Relaxed structures: Rb2PdSSe

One point defect at a time was put into Rb2PdSSe: Se-on-S antisite; Rb vacancy (9-fold site); H interstitial. The perfect cell has 30 atoms. Its lattice was held, and the atoms relaxed.

Rb2PdSSe (Cmc21), relaxed in r2SCAN:
{"group": "Cmc2_1", "cell": {"a": 3.733, "b": 12.366, "c": 12.529}, "sites": [["Pd", "4a", 0, 0.3768, 0.8585], ["Rb", "4a", 0, 0.0726, 0.0003], ["Rb", "4a", 0, 0.328, 0.2081], ["S", "4a", 0, 0.0497, 0.2612], ["Se", "4a", 0, 0.2016, 0.4649]]}

A neutral Se-on-S antisite in Rb2PdSSe (Cmc21), 30-atom cell, relaxed in r2SCAN:
30
Lattice="5.5997 6.183 0 -5.5997 6.183 0 0 0 12.5287" pbc="T T T"
Rb -0.014 0.893 0.021
Rb -1.853 7.076 0.021
Rb -0.031 3.997 2.599
Rb -1.836 10.18 2.599
Rb 1.867 10.285 2.597
Se 1.867 6.798 3.18
S 0.016 0.621 3.303
S -1.882 6.804 3.303
Pd -3.733 7.712 4.529
Pd -0.034 7.73 4.515
Pd 3.767 7.73 4.515
Se 1.867 8.689 5.816
Se 0.014 2.504 5.874
Se -1.881 8.687 5.874
Rb -1.865 5.286 6.281
Rb 1.867 5.293 6.272
Rb -0.001 11.469 6.281
Rb -1.864 2.13 8.859
Rb 1.867 2.116 8.889
Rb -0.002 8.313 8.859
S 1.867 5.541 9.509
S -1.865 5.572 9.544
S -0.002 11.755 9.544
Pd 0.001 4.651 10.747
Pd 3.732 4.651 10.747
Pd -3.733 4.664 10.759
Se -1.864 3.695 12.087
Se 1.867 3.678 12.084
Se -0.003 9.878 12.087
Rb 1.867 7.095 12.396

A neutral Se-on-S antisite in Rb2PdSSe (Cmc21), 30-atom cell, relaxed in PBEsol:
30
Lattice="5.5797 6.0987 0 -5.5797 6.0987 0 0 0 12.3458" pbc="T T T"
Rb -0.013 0.902 0.014
Rb -1.847 7.001 0.014
Rb -0.03 3.97 2.565
Rb -3.72 4.075 2.561
Rb -1.83 10.069 2.565
Se 1.86 6.724 3.135
S 0.014 0.63 3.256
S -1.874 6.729 3.256
Pd -3.72 7.604 4.461
Pd -0.035 7.624 4.451
Pd 3.755 7.624 4.451
Se 1.86 8.557 5.731
Se 0.017 2.455 5.791
Se -1.877 8.553 5.791
Rb -1.858 5.191 6.183
Rb 1.86 5.201 6.177
Rb -0.002 11.29 6.183
Rb -1.857 2.072 8.731
Rb -0.003 8.17 8.731
Rb 1.86 2.058 8.764
S 1.86 5.449 9.374
S -1.858 5.478 9.407
S -0.001 11.577 9.407
Pd -3.72 4.601 10.6
Pd 0.001 4.59 10.589
Pd 3.719 4.59 10.589
Se 1.86 3.644 11.909
Se -1.857 3.658 11.91
Se -0.003 9.757 11.91
Rb 1.86 7.021 12.21

A neutral Se-on-S antisite in Rb2PdSSe (Cmc21), 30-atom cell, relaxed in r2SCAN+D3(BJ)-ATM:
30
Lattice="5.5761 6.1404 0 -5.5761 6.1404 0 0 0 12.4279" pbc="T T T"
Rb -0.014 0.885 0.021
Rb -1.844 7.026 0.021
Rb -0.031 3.97 2.577
Rb -1.827 10.11 2.577
Rb 1.859 10.212 2.574
Se 1.859 6.747 3.143
S 0.015 0.61 3.268
S -1.874 6.751 3.268
Pd -3.717 7.66 4.493
Pd -0.034 7.679 4.478
Pd 3.751 7.679 4.478
Se 0.014 2.494 5.838
Se -1.873 8.635 5.838
Se 1.859 8.638 5.78
Rb -1.857 5.251 6.23
Rb 1.859 5.26 6.216
Rb -0.002 11.392 6.23
Rb -1.858 2.116 8.787
Rb 1.859 2.101 8.816
Rb -0.001 8.256 8.787
S 1.859 5.505 9.421
S -1.857 5.539 9.459
S -0.002 11.679 9.459
Pd -3.717 4.63 10.673
Pd 0.001 4.616 10.661
Pd 3.716 4.616 10.661
Se 1.859 3.645 12
Se -1.856 3.662 12.003
Se -0.003 9.802 12.003
Rb 1.859 7.045 12.291

A neutral Rb vacancy (9-fold site) in Rb2PdSSe (Cmc21), 30-atom cell, spin-polarized, relaxed in r2SCAN:
29
Lattice="5.5997 6.183 0 -5.5997 6.183 0 0 0 12.5287" pbc="T T T"
Rb -0.329 0.923 0.057
Rb -1.537 7.106 0.057
Rb 0.031 4.113 2.545
Rb 3.702 4.113 2.545
Rb 1.867 10.132 2.498
S 0.011 0.613 3.3
S -1.878 6.796 3.3
S 1.867 6.805 3.296
Pd -3.733 7.711 4.512
Pd 0.002 7.701 4.506
Pd 3.731 7.701 4.506
Se -0.005 2.492 5.834
Se -1.861 8.675 5.834
Se 1.867 8.66 5.843
Rb -1.871 5.269 6.261
Rb 1.867 5.268 6.273
Rb 0.005 11.452 6.261
Rb 1.867 2.072 8.877
Rb 0.041 8.287 8.948
Rb 3.693 8.287 8.948
S 1.867 5.486 9.534
S -1.84 5.591 9.525
S -0.026 11.774 9.525
Pd 0.011 4.638 10.738
Pd 3.722 4.638 10.738
Pd -3.733 4.752 10.742
Se 1.867 3.604 12.04
Se -1.897 3.772 12.058
Se 0.031 9.955 12.058

A neutral Rb vacancy (9-fold site) in Rb2PdSSe (Cmc21), 30-atom cell, spin-polarized, relaxed in PBEsol:
29
Lattice="5.5797 6.0987 0 -5.5797 6.0987 0 0 0 12.3458" pbc="T T T"
Rb -0.301 0.932 0.049
Rb -1.559 7.03 0.049
Rb 0.031 4.094 2.506
Rb 3.689 4.094 2.506
Rb 1.86 10.014 2.456
S 0.01 0.619 3.256
S -1.87 6.718 3.256
S 1.86 6.729 3.251
Pd -3.72 7.605 4.443
Pd 0.001 7.593 4.44
Pd 3.719 7.593 4.44
Se -0.005 2.445 5.747
Se -1.855 8.543 5.747
Se 1.86 8.53 5.754
Rb -1.863 5.176 6.171
Rb 1.86 5.174 6.173
Rb 0.003 11.275 6.171
Rb -3.72 8.123 8.75
Rb 0.043 8.142 8.831
Rb 3.677 8.142 8.831
S 1.86 5.397 9.385
S -1.836 5.504 9.396
S -0.024 11.603 9.396
Pd 0.009 4.58 10.579
Pd 3.711 4.58 10.579
Pd -3.72 4.687 10.583
Se 1.86 3.579 11.86
Se -1.89 3.727 11.885
Se 0.03 9.825 11.885

A neutral Rb vacancy (9-fold site) in Rb2PdSSe (Cmc21), 30-atom cell, spin-polarized, relaxed in r2SCAN+D3(BJ)-ATM:
29
Lattice="5.5761 6.1404 0 -5.5761 6.1404 0 0 0 12.4279" pbc="T T T"
Rb -0.338 0.91 0.055
Rb -1.521 7.05 0.055
Rb 0.031 4.078 2.524
Rb 3.687 4.078 2.524
Rb 1.859 10.074 2.485
S 1.859 6.759 3.245
S 0.014 0.604 3.264
S -1.872 6.744 3.264
Pd -3.717 7.661 4.478
Pd 0.002 7.65 4.464
Pd 3.715 7.65 4.464
Se -0.008 2.483 5.8
Se -1.851 8.624 5.8
Se 1.859 8.609 5.801
Rb -1.865 5.236 6.211
Rb 1.859 5.237 6.223
Rb 0.006 11.377 6.211
Rb 1.859 2.06 8.803
Rb -1.9 2.094 8.867
Rb 0.041 8.235 8.867
S -1.83 5.559 9.443
S -0.029 11.7 9.443
S 1.859 5.462 9.466
Pd 0.011 4.601 10.658
Pd 3.706 4.601 10.658
Pd -3.717 4.719 10.655
Se 1.859 3.561 11.959
Se -1.895 3.731 11.97
Se 0.037 9.871 11.97

A neutral H interstitial in Rb2PdSSe (Cmc21), 30-atom cell, spin-polarized, relaxed in r2SCAN:
31
Lattice="5.5997 6.183 0 -5.5997 6.183 0 0 0 12.5287" pbc="T T T"
Rb -1.871 10.178 2.486
Rb 1.871 10.178 2.486
Rb 0 4 2.574
S 0 0.562 3.2
S -1.87 6.755 3.206
S 1.87 6.755 3.206
Pd -3.737 7.638 4.438
Pd 3.737 7.638 4.438
Pd 0 7.661 4.424
Se 0 2.367 5.829
Se -1.877 8.617 5.757
Se 1.877 8.617 5.757
Rb 0 11.329 6.033
Rb -1.845 5.233 6.195
Rb 1.845 5.233 6.195
H 0 0.199 8.434
Rb -1.948 2.211 8.841
Rb 1.948 2.211 8.841
Rb 0 8.28 8.791
S -1.785 5.59 9.436
S 1.785 5.59 9.436
S 0 11.661 9.475
Pd 0 4.639 10.702
Pd -3.626 4.665 10.658
Pd 3.626 4.665 10.658
Se 0 9.857 11.969
Se -1.826 3.647 12.068
Se 1.826 3.647 12.068
Rb 0 0.829 12.487
Rb -1.846 7.06 12.462
Rb 1.846 7.06 12.462

A neutral H interstitial in Rb2PdSSe (Cmc21), 30-atom cell, spin-polarized, relaxed in PBEsol:
31
Lattice="5.5797 6.0987 0 -5.5797 6.0987 0 0 0 12.3458" pbc="T T T"
Rb 0 3.972 2.54
Rb -1.864 10.069 2.459
Rb 1.864 10.069 2.459
S 0 0.567 3.154
S -1.863 6.676 3.163
S 1.863 6.676 3.163
Pd -3.725 7.527 4.373
Pd 3.725 7.527 4.373
Pd 0 7.551 4.36
Se -1.871 8.479 5.675
Se 1.871 8.479 5.675
Se 0 2.308 5.75
Rb 0 11.148 5.941
Rb -1.842 5.136 6.102
Rb 1.842 5.136 6.102
H 0 0.206 8.294
Rb -1.942 2.155 8.715
Rb 1.942 2.155 8.715
Rb 0 8.137 8.657
S -1.781 5.499 9.304
S 1.781 5.499 9.304
S 0 11.469 9.342
Pd -3.625 4.615 10.493
Pd 0 4.58 10.549
Pd 3.625 4.615 10.493
Se 0 9.743 11.791
Se -1.831 3.62 11.889
Se 1.831 3.62 11.889
Rb 0 0.848 12.296
Rb -1.838 6.988 12.279
Rb 1.838 6.988 12.279

A neutral H interstitial in Rb2PdSSe (Cmc21), 30-atom cell, spin-polarized, relaxed in r2SCAN+D3(BJ)-ATM:
31
Lattice="5.5761 6.1404 0 -5.5761 6.1404 0 0 0 12.4279" pbc="T T T"
Rb -1.861 10.106 2.467
Rb 1.861 10.106 2.467
Rb 0 3.969 2.556
S 0 0.55 3.166
S -1.863 6.701 3.172
S 1.863 6.701 3.172
Pd -3.722 7.584 4.404
Pd 0 7.607 4.389
Pd 3.722 7.584 4.404
Se -1.87 8.561 5.724
Se 1.87 8.561 5.724
Se 0 2.351 5.8
Rb 0 11.248 5.989
Rb -1.836 5.192 6.144
Rb 1.836 5.192 6.144
H 0 0.22 8.351
Rb 0 8.231 8.715
Rb -1.942 2.193 8.771
Rb 1.942 2.193 8.771
S -1.777 5.559 9.35
S 1.777 5.559 9.35
S 0 11.589 9.383
Pd -3.613 4.636 10.571
Pd 0 4.606 10.616
Pd 3.613 4.636 10.571
Se 0 9.785 11.88
Se -1.82 3.616 11.982
Se 1.82 3.616 11.982
Rb 0 0.824 12.382
Rb -1.837 7.012 12.361
Rb 1.837 7.012 12.361
